Relaxed crystal structures

NaCuIn2S4 (I-4), relaxed in r2SCAN:
{"group": "I-4", "cell": {"a": 5.8, "c": 11.315}, "sites": [["Na", "2a", 0, 0, 0], ["In", "2b", 0, 0, 0.5], ["Cu", "2c", 0, 0.5, 0.25], ["In", "2d", 0, 0.5, 0.75], ["S", "8g", 0.2524, 0.2757, 0.137]]}

KCuIn2S4 (I-4), relaxed in r2SCAN:
{"group": "I-4", "cell": {"a": 6.22, "c": 10.544}, "sites": [["K", "2a", 0, 0, 0], ["In", "2b", 0, 0, 0.5], ["Cu", "2c", 0, 0.5, 0.25], ["In", "2d", 0, 0.5, 0.75], ["S", "8g", 0.2757, 0.293, 0.1499]]}

NaCuIn2S4 (I-42m), relaxed in r2SCAN:
{"group": "I-42m", "cell": {"a": 5.706, "c": 11.654}, "sites": [["Na", "2a", 0, 0, 0], ["Cu", "2b", 0, 0, 0.5], ["In", "4d", 0, 0.5, 0.25], ["S", "8i", 0.276, 0.276, 0.125]]}

KCuIn2S4 (I-4m2), relaxed in r2SCAN:
{"group": "I-4m2", "cell": {"a": 3.906, "c": 24.952}, "sites": [["Cu", "2a", 0, 0, 0], ["K", "2c", 0, 0.5, 0.25], ["In", "4e", 0, 0, 0.389], ["S", "4f", 0, 0.5, 0.0494], ["S", "4f", 0, 0.5, 0.8273]]}
